Relaxed structures: P63/mmc AuSn(10-11) on F-43m BeSe(110)

5 cells of AuSn(10-11) on 8 of BeSe(110), with [2-1-1-3] along [1-10]; the film is strained by +3.5% and −0.4% in the plane and −1.8% along its normal. The learned potential PET-MAD placed the film on the substrate, for up to three pairs of terminations. DFT then relaxed up to 6 Å on each side of the interface, with the rest of the substrate held and the rest of the film rigid, and the same atoms of each slab alone.

The interface (40 Au, 80 Be, 80 Se and 40 Sn atoms), relaxed in r2SCAN+rVV10:
240
Lattice="7.291 0 0 0 20.622 0 0 0 43.2" pbc="T T F"
Se 0.002 1.208 6.989
Se 3.648 1.208 6.989
Se 0.002 6.363 6.989
Se 3.648 6.363 6.989
Se 0.002 11.519 6.989
Se 3.648 11.519 6.989
Se 0.002 16.674 6.989
Se 3.648 16.674 6.989
Be 1.825 2.209 7.537
Be 5.47 2.209 7.537
Be 1.825 7.365 7.537
Be 5.47 7.365 7.537
Be 1.825 12.52 7.537
Be 5.47 12.52 7.537
Be 1.825 17.676 7.537
Be 5.47 17.676 7.537
Be 0.003 0.011 8.867
Be 3.648 0.011 8.867
Se 1.824 3.871 8.93
Se 5.47 3.871 8.93
Be 0.003 5.167 8.867
Be 3.648 5.167 8.867
Se 1.824 9.027 8.93
Se 5.47 9.027 8.93
Be 0.003 10.322 8.867
Be 3.648 10.322 8.867
Se 1.824 14.182 8.93
Se 5.47 14.182 8.93
Be 0.003 15.478 8.867
Be 3.648 15.478 8.867
Se 1.824 19.338 8.93
Se 5.47 19.338 8.93
Se 0.001 1.28 10.737
Se 3.646 1.28 10.737
Se 0.001 6.436 10.737
Se 3.646 6.436 10.737
Se 0.001 11.591 10.737
Se 3.646 11.591 10.737
Se 0.001 16.747 10.737
Se 3.646 16.747 10.737
Be 1.824 2.573 10.759
Be 5.47 2.573 10.759
Be 1.824 7.729 10.759
Be 5.47 7.729 10.759
Be 1.824 12.884 10.759
Be 5.47 12.884 10.759
Be 1.824 18.04 10.759
Be 5.47 18.04 10.759
Be 0 0 12.558
Be 3.646 0 12.558
Se 1.823 3.867 12.558
Se 5.468 3.867 12.558
Be 0 5.155 12.558
Be 3.646 5.155 12.558
Se 1.823 9.022 12.558
Se 5.468 9.022 12.558
Be 0 10.311 12.558
Be 3.646 10.311 12.558
Se 1.823 14.178 12.558
Se 5.468 14.178 12.558
Be 0 15.466 12.558
Be 3.646 15.466 12.558
Se 1.823 19.333 12.558
Se 5.468 19.333 12.558
Se 0 1.289 14.381
Se 3.646 1.289 14.381
Be 1.823 2.578 14.381
Be 5.468 2.578 14.381
Se 0 6.444 14.381
Se 3.646 6.444 14.381
Be 1.823 7.733 14.381
Be 5.468 7.733 14.381
Se 0 11.6 14.381
Se 3.646 11.6 14.381
Be 1.823 12.889 14.381
Be 5.468 12.889 14.381
Se 0 16.755 14.381
Se 3.646 16.755 14.381
Be 1.823 18.044 14.381
Be 5.468 18.044 14.381
Be 0 0 16.203
Be 3.646 0 16.203
Se 1.823 3.867 16.203
Se 5.468 3.867 16.203
Be 0 5.155 16.203
Be 3.646 5.155 16.203
Se 1.823 9.022 16.203
Se 5.468 9.022 16.203
Be 0 10.311 16.203
Be 3.646 10.311 16.203
Se 1.823 14.178 16.203
Se 5.468 14.178 16.203
Be 0 15.466 16.203
Be 3.646 15.466 16.203
Se 1.823 19.333 16.203
Se 5.468 19.333 16.203
Se 0 1.289 18.026
Se 3.646 1.289 18.026
Be 1.823 2.578 18.026
Be 5.468 2.578 18.026
Se 0 6.444 18.026
Se 3.646 6.444 18.026
Be 1.823 7.733 18.026
Be 5.468 7.733 18.026
Se 0 11.6 18.026
Se 3.646 11.6 18.026
Be 1.823 12.889 18.026
Be 5.468 12.889 18.026
Se 0 16.755 18.026
Se 3.646 16.755 18.026
Be 1.823 18.044 18.026
Be 5.468 18.044 18.026
Be 3.653 5.149 19.831
Be 0.012 5.156 19.83
Se 1.829 9.027 19.844
Se 5.472 9.028 19.83
Be 0.006 10.313 19.83
Se 1.819 14.17 19.833
Se 5.463 14.159 19.842
Be 3.646 15.445 19.831
Be 7.279 15.445 19.823
Se 1.821 19.323 19.845
Be 3.65 20.617 19.839
Be 0.002 0.002 19.87
Se 1.829 3.854 19.855
Se 5.483 3.853 19.856
Be 3.646 10.318 19.852
Se 5.468 19.323 19.852
Se 0.028 6.495 21.642
Se 3.66 6.485 21.642
Be 1.853 12.867 21.641
Be 1.805 17.97 21.622
Se 0.03 1.266 21.747
Se 3.661 1.304 21.679
Be 1.831 2.589 21.72
Be 5.511 2.558 21.701
Be 1.852 7.795 21.712
Be 5.477 7.755 21.656
Se 0.002 11.614 21.658
Se 3.641 11.584 21.679
Be 5.432 12.889 21.695
Se 3.629 16.714 21.671
Se 7.262 16.729 21.66
Be 5.438 18.018 21.677
Be 0.063 4.895 23.065
Be 3.67 4.914 23.1
Be 0.065 10.021 23.122
Be 7.265 15.133 23.133
Be 3.672 20.305 23.107
Be 3.595 15.231 23.296
Be 0.032 20.363 23.38
Se 5.515 3.866 23.513
Se 5.46 9.05 23.45
Se 1.782 14.04 23.544
Se 1.884 19.177 23.48
Se 5.463 19.229 23.524
Se 1.87 3.839 23.574
Se 1.847 8.952 23.597
Be 3.591 10.339 23.559
Se 5.425 14.088 23.561
Au 4.071 11.713 25.393
Au 5.471 7.637 25.621
Au 2.526 15.888 25.695
Au 0.923 20.182 25.784
Au 6.688 3.536 26.159
Sn 1.656 11.175 26.478
Sn 3.072 6.978 26.625
Sn 0.048 15.286 26.651
Sn 5.847 19.354 26.707
Au 3.472 0.181 26.885
Sn 4.251 2.819 26.871
Au 0.624 8.549 26.871
Au 6.442 12.587 26.87
Au 4.936 16.707 26.876
Au 1.948 4.476 26.956
Sn 5.45 10.01 27.144
Sn 2.474 18.211 27.143
Sn 1.081 1.78 27.244
Sn 6.815 6.003 27.237
Sn 4.05 14.047 27.157
Au 2.925 9.317 28.298
Au 1.478 13.387 28.306
Au 7.202 17.488 28.491
Au 5.645 0.974 28.616
Au 4.227 5.125 28.583
Sn 0.444 8.576 29.722
Sn 6.265 12.66 29.711
Sn 4.719 16.744 29.732
Sn 3.197 0.249 29.802
Sn 1.76 4.401 29.817
Au 0.746 1.752 29.993
Au 6.583 5.985 29.991
Au 5.162 10.042 29.99
Au 3.722 14.103 29.99
Au 2.267 18.198 29.975
Sn 4.033 7.443 30.148
Sn 2.622 11.488 30.125
Sn 1.181 15.557 30.149
Sn 5.559 3.278 30.233
Sn 7.024 19.706 30.205
Au 3.059 2.521 31.517
Au 1.6 6.645 31.517
Au 0.142 10.77 31.517
Au 5.975 14.894 31.517
Au 4.517 19.019 31.517
Sn 0.585 1.816 32.876
Sn 6.418 5.94 32.876
Sn 4.96 10.065 32.876
Sn 3.502 14.189 32.876
Sn 2.043 18.314 32.876
Au 5.355 3.28 33.068
Au 3.897 7.405 33.068
Au 2.439 11.529 33.068
Au 0.981 15.654 33.068
Au 6.813 19.778 33.068
Sn 4.314 0.623 33.239
Sn 2.856 4.747 33.239
Sn 1.398 8.871 33.239
Sn 7.231 12.996 33.239
Sn 5.773 17.12 33.239
Au 0.414 4.056 34.622
Au 6.247 8.181 34.622
Au 4.788 12.305 34.622
Au 3.33 16.43 34.622
Au 1.872 20.554 34.622
Sn 5.216 3.425 35.925
Sn 3.758 7.55 35.925
Sn 2.299 11.674 35.925
Sn 0.841 15.799 35.925
Sn 6.674 19.923 35.925
Au 4.399 0.828 36.01
Au 2.941 4.953 36.01
Au 1.483 9.077 36.01
Au 0.024 13.202 36.01
Au 5.857 17.326 36.01
Sn 1.91 2.256 36.273
Sn 0.451 6.38 36.273
Sn 6.284 10.505 36.273
Sn 4.826 14.629 36.273
Sn 3.368 18.754 36.273

The strained slab of P63/mmc AuSn(10-11) alone (40 Au and 40 Sn atoms), relaxed in r2SCAN+rVV10:
80
Lattice="7.291 0 0 0 20.622 0 0 0 24" pbc="T T F"
Au 6.822 3.464 6.965
Au 5.363 7.588 6.965
Au 3.904 11.713 6.965
Au 2.447 15.838 6.963
Au 0.989 19.962 6.964
Sn 4.336 2.818 7.391
Sn 2.877 6.943 7.392
Sn 1.419 11.068 7.392
Sn 7.252 15.192 7.391
Sn 5.794 19.316 7.391
Au 3.535 0.218 7.782
Au 2.076 4.343 7.783
Au 0.617 8.468 7.783
Au 6.45 12.592 7.782
Au 4.992 16.716 7.782
Sn 1.179 1.729 8.158
Sn 7.012 5.853 8.158
Sn 5.553 9.978 8.158
Sn 4.094 14.103 8.158
Sn 2.637 18.227 8.158
Au 5.772 0.981 9.329
Au 4.314 5.106 9.329
Au 2.855 9.23 9.33
Au 1.396 13.355 9.33
Au 7.23 17.479 9.329
Sn 3.318 0.246 10.666
Sn 1.86 4.37 10.666
Sn 0.401 8.495 10.666
Sn 6.234 12.619 10.666
Sn 4.776 16.744 10.666
Au 0.764 1.732 10.919
Au 6.596 5.856 10.919
Au 5.138 9.981 10.919
Au 3.68 14.105 10.919
Au 2.222 18.23 10.919
Sn 5.53 3.203 11.046
Sn 4.072 7.328 11.046
Sn 2.614 11.453 11.046
Sn 1.155 15.577 11.046
Sn 6.989 19.701 11.046
Au 3.087 2.473 12.413
Au 1.628 6.597 12.413
Au 0.17 10.722 12.413
Au 6.003 14.846 12.413
Au 4.545 18.97 12.413
Sn 0.613 1.768 13.772
Sn 6.446 5.892 13.772
Sn 4.988 10.017 13.772
Sn 3.53 14.141 13.772
Sn 2.071 18.265 13.772
Au 5.383 3.232 13.965
Au 3.925 7.357 13.965
Au 2.467 11.481 13.965
Au 1.009 15.605 13.965
Au 6.841 19.73 13.965
Sn 4.342 0.574 14.136
Sn 2.884 4.699 14.136
Sn 1.426 8.823 14.136
Sn 7.259 12.948 14.136
Sn 5.801 17.072 14.136
Au 0.442 4.008 15.519
Au 6.275 8.133 15.519
Au 4.816 12.257 15.519
Au 3.358 16.381 15.519
Au 1.9 20.506 15.519
Sn 5.244 3.377 16.822
Sn 3.786 7.502 16.822
Sn 2.327 11.626 16.822
Sn 0.869 15.75 16.822
Sn 6.702 19.875 16.822
Au 4.427 0.78 16.907
Au 2.969 4.905 16.907
Au 1.51 9.029 16.907
Au 0.052 13.153 16.907
Au 5.885 17.278 16.907
Sn 1.938 2.208 17.169
Sn 0.479 6.332 17.169
Sn 6.312 10.457 17.169
Sn 4.854 14.581 17.169
Sn 3.396 18.706 17.169

The interface (40 Au, 80 Be, 80 Se and 40 Sn atoms), relaxed in r2SCAN+rVV10:
240
Lattice="7.291 0 0 0 20.622 0 0 0 43.2" pbc="T T F"
Se 0.002 1.208 7.076
Se 3.648 1.208 7.076
Se 0.002 6.363 7.076
Se 3.648 6.363 7.076
Se 0.002 11.519 7.076
Se 3.648 11.519 7.076
Se 0.002 16.674 7.076
Se 3.648 16.674 7.076
Be 1.825 2.209 7.624
Be 5.47 2.209 7.624
Be 1.825 7.365 7.624
Be 5.47 7.365 7.624
Be 1.825 12.52 7.624
Be 5.47 12.52 7.624
Be 1.825 17.676 7.624
Be 5.47 17.676 7.624
Be 0.003 0.011 8.954
Be 3.648 0.011 8.954
Se 1.824 3.871 9.016
Se 5.47 3.871 9.016
Be 0.003 5.167 8.954
Be 3.648 5.167 8.954
Se 1.824 9.027 9.016
Se 5.47 9.027 9.016
Be 0.003 10.322 8.954
Be 3.648 10.322 8.954
Se 1.824 14.182 9.016
Se 5.47 14.182 9.016
Be 0.003 15.478 8.954
Be 3.648 15.478 8.954
Se 1.824 19.338 9.016
Se 5.47 19.338 9.016
Se 0.001 1.28 10.823
Se 3.646 1.28 10.823
Be 1.824 2.573 10.845
Be 5.47 2.573 10.845
Se 0.001 6.436 10.823
Se 3.646 6.436 10.823
Be 1.824 7.729 10.845
Be 5.47 7.729 10.845
Se 0.001 11.591 10.823
Se 3.646 11.591 10.823
Be 1.824 12.884 10.845
Be 5.47 12.884 10.845
Se 0.001 16.747 10.823
Se 3.646 16.747 10.823
Be 1.824 18.04 10.845
Be 5.47 18.04 10.845
Be 0 0 12.645
Be 3.646 0 12.645
Se 1.823 3.867 12.645
Se 5.468 3.867 12.645
Be 0 5.155 12.645
Be 3.646 5.155 12.645
Se 1.823 9.022 12.645
Se 5.468 9.022 12.645
Be 0 10.311 12.645
Be 3.646 10.311 12.645
Se 1.823 14.178 12.645
Se 5.468 14.178 12.645
Be 0 15.466 12.645
Be 3.646 15.466 12.645
Se 1.823 19.333 12.645
Se 5.468 19.333 12.645
Se 0 1.289 14.467
Se 3.646 1.289 14.467
Be 1.823 2.578 14.467
Be 5.468 2.578 14.467
Se 0 6.444 14.467
Se 3.646 6.444 14.467
Be 1.823 7.733 14.467
Be 5.468 7.733 14.467
Se 0 11.6 14.467
Se 3.646 11.6 14.467
Be 1.823 12.889 14.467
Be 5.468 12.889 14.467
Se 0 16.755 14.467
Se 3.646 16.755 14.467
Be 1.823 18.044 14.467
Be 5.468 18.044 14.467
Be 0 0 16.29
Be 3.646 0 16.29
Se 1.823 3.867 16.29
Se 5.468 3.867 16.29
Be 0 5.155 16.29
Be 3.646 5.155 16.29
Se 1.823 9.022 16.29
Se 5.468 9.022 16.29
Be 0 10.311 16.29
Be 3.646 10.311 16.29
Se 1.823 14.178 16.29
Se 5.468 14.178 16.29
Be 0 15.466 16.29
Be 3.646 15.466 16.29
Se 1.823 19.333 16.29
Se 5.468 19.333 16.29
Se 0 1.289 18.113
Se 3.646 1.289 18.113
Be 1.823 2.578 18.113
Be 5.468 2.578 18.113
Se 0 6.444 18.113
Se 3.646 6.444 18.113
Be 1.823 7.733 18.113
Be 5.468 7.733 18.113
Se 0 11.6 18.113
Se 3.646 11.6 18.113
Be 1.823 12.889 18.113
Be 5.468 12.889 18.113
Se 0 16.755 18.113
Se 3.646 16.755 18.113
Be 1.823 18.044 18.113
Be 5.468 18.044 18.113
Se 1.848 3.877 19.897
Se 5.485 3.88 19.933
Be 0.024 5.162 19.93
Be 3.664 5.166 19.95
Se 1.835 9.026 19.928
Se 5.468 9.013 19.919
Be 3.651 10.313 19.922
Be 7.285 10.299 19.932
Se 1.808 14.175 19.928
Se 5.468 14.193 19.929
Be 3.628 15.468 19.94
Se 1.829 19.341 19.937
Se 5.464 19.323 19.909
Be 7.288 20.606 19.893
Be 3.662 0.006 19.952
Be 0.001 15.479 19.954
Se 0.025 1.336 21.683
Be 1.893 2.549 21.662
Se 0.055 6.472 21.741
Be 1.882 7.737 21.746
Be 5.486 7.703 21.718
Se 3.642 11.64 21.714
Be 1.778 12.865 21.734
Be 5.456 12.902 21.743
Be 5.451 18.011 21.712
Se 3.695 1.295 21.797
Be 5.484 2.603 21.755
Se 3.677 6.424 21.816
Se 7.258 11.584 21.773
Se 3.598 16.758 21.774
Se 7.287 16.772 21.795
Be 1.805 18.054 21.764
Be 0.047 20.354 23.078
Se 1.877 3.783 23.44
Be 0.03 10.145 23.437
Be 0.152 5.14 23.494
Se 5.461 9.005 23.498
Se 1.91 9.055 23.542
Be 3.69 10.339 23.46
Se 5.386 14.241 23.515
Be 3.491 15.338 23.481
Se 5.497 19.334 23.461
Se 5.586 3.928 23.561
Be 3.676 5.075 23.642
Se 1.681 14.071 23.553
Se 1.87 19.373 23.617
Be 3.718 0.027 23.674
Be 7.238 15.513 23.661
Sn 0.672 6.304 25.762
Sn 3.762 11.502 25.78
Sn 2.863 16.174 25.802
Au 7.288 16.554 25.85
Sn 5.168 7.45 25.878
Au 4.068 0.628 25.965
Au 3.33 5.477 26.024
Au 1.29 12.808 25.977
Sn 2.427 2.809 26.078
Sn 5.761 2.943 26.175
Au 2.259 8.502 26.223
Sn 6.138 14.071 26.219
Sn 4.753 18.558 26.246
Sn 0.464 19.459 26.217
Sn 0.115 10.362 26.278
Au 0.46 1.351 27.404
Au 3.575 13.87 27.363
Au 4.782 9.607 27.52
Au 6.186 5.261 27.67
Au 1.936 17.815 27.814
Sn 5.367 0.584 28.79
Sn 1.076 12.976 28.766
Sn 3.752 4.713 28.858
Au 1.293 6.214 28.942
Sn 2.344 8.852 28.877
Sn 6.715 17.018 28.851
Au 2.862 2.015 29.018
Au 7.15 10.377 29.063
Au 5.779 14.334 29.118
Au 4.322 18.549 29.096
Sn 6.141 7.699 29.298
Sn 4.613 11.795 29.257
Sn 3.285 15.873 29.311
Sn 1.778 20.118 29.335
Sn 0.396 3.52 29.363
Au 5.071 2.836 30.616
Au 3.613 6.96 30.616
Au 2.155 11.085 30.616
Au 0.697 15.209 30.616
Au 6.53 19.333 30.616
Sn 2.582 2.102 31.926
Sn 1.124 6.226 31.926
Sn 6.957 10.351 31.926
Sn 5.498 14.475 31.926
Sn 4.04 18.599 31.926
Au 0.058 3.569 32.15
Au 5.891 7.693 32.15
Au 4.433 11.817 32.15
Au 2.974 15.942 32.15
Au 1.516 20.066 32.15
Sn 6.31 0.924 32.347
Sn 4.852 5.049 32.347
Sn 3.394 9.173 32.347
Sn 1.936 13.297 32.347
Sn 0.478 17.422 32.347
Au 3.846 0.208 33.63
Au 2.387 4.332 33.63
Au 0.929 8.456 33.63
Au 6.762 12.581 33.63
Au 5.304 16.705 33.63
Sn 7.041 3.54 34.897
Sn 5.583 7.664 34.897
Sn 4.125 11.789 34.897
Sn 2.667 15.913 34.897
Sn 1.209 20.038 34.897
Au 6.087 0.897 35.24
Au 4.629 5.021 35.24
Au 3.171 9.146 35.24
Au 1.713 13.27 35.24
Au 0.254 17.395 35.24
Sn 3.747 2.414 35.502
Sn 2.289 6.539 35.502
Sn 0.831 10.663 35.502
Sn 6.664 14.788 35.502
Sn 5.206 18.912 35.502
Au 1.302 1.766 36.218
Au 7.135 5.89 36.218
Au 5.677 10.014 36.218
Au 4.219 14.139 36.218
Au 2.76 18.263 36.218

The strained slab of P63/mmc AuSn(10-11) alone (40 Au and 40 Sn atoms), relaxed in r2SCAN+rVV10:
80
Lattice="7.291 0 0 0 20.622 0 0 0 24" pbc="T T F"
Sn 6.322 3.02 6.792
Sn 4.865 7.146 6.791
Sn 3.407 11.27 6.791
Sn 1.949 15.395 6.791
Sn 0.489 19.519 6.791
Au 5.256 0.361 7.095
Au 3.798 4.486 7.095
Au 2.341 8.611 7.094
Au 0.883 12.735 7.094
Au 6.715 16.858 7.095
Sn 2.993 1.9 7.16
Sn 1.535 6.024 7.16
Sn 0.077 10.149 7.16
Sn 5.91 14.273 7.161
Sn 4.452 18.397 7.161
Au 0.511 1.239 8.402
Au 6.344 5.363 8.402
Au 4.886 9.488 8.402
Au 3.427 13.613 8.402
Au 1.969 17.738 8.401
Sn 5.348 0.571 9.842
Sn 3.89 4.695 9.842
Sn 2.431 8.819 9.842
Sn 0.973 12.944 9.842
Sn 6.806 17.068 9.842
Au 2.859 2.029 10.002
Au 1.4 6.153 10.002
Au 7.233 10.278 10.002
Au 5.775 14.402 10.002
Au 4.316 18.526 10.002
Sn 0.332 3.499 10.152
Sn 6.165 7.623 10.152
Sn 4.707 11.748 10.152
Sn 3.248 15.873 10.152
Sn 1.79 19.997 10.152
Au 5.132 2.822 11.568
Au 3.673 6.947 11.568
Au 2.215 11.071 11.568
Au 0.757 15.195 11.568
Au 6.59 19.32 11.568
Sn 2.642 2.088 12.877
Sn 1.184 6.212 12.877
Sn 7.017 10.337 12.877
Sn 5.559 14.461 12.877
Sn 4.101 18.586 12.877
Au 0.118 3.555 13.102
Au 5.951 7.679 13.102
Au 4.493 11.804 13.102
Au 3.035 15.928 13.102
Au 1.577 20.052 13.102
Sn 6.371 0.911 13.298
Sn 4.912 5.035 13.298
Sn 3.454 9.159 13.298
Sn 1.996 13.284 13.298
Sn 0.538 17.408 13.298
Au 3.906 0.194 14.582
Au 2.448 4.318 14.582
Au 0.99 8.443 14.582
Au 6.822 12.567 14.582
Au 5.364 16.692 14.582
Sn 7.102 3.526 15.849
Sn 5.643 7.651 15.849
Sn 4.185 11.775 15.849
Sn 2.727 15.899 15.849
Sn 1.269 20.024 15.849
Au 6.147 0.883 16.191
Au 4.689 5.008 16.191
Au 3.231 9.132 16.191
Au 1.773 13.256 16.191
Au 0.315 17.381 16.191
Sn 3.808 2.401 16.453
Sn 2.349 6.525 16.453
Sn 0.891 10.65 16.453
Sn 6.724 14.774 16.453
Sn 5.266 18.898 16.453
Au 1.363 1.752 17.17
Au 7.195 5.876 17.17
Au 5.737 10.001 17.17
Au 4.279 14.125 17.17
Au 2.821 18.25 17.17
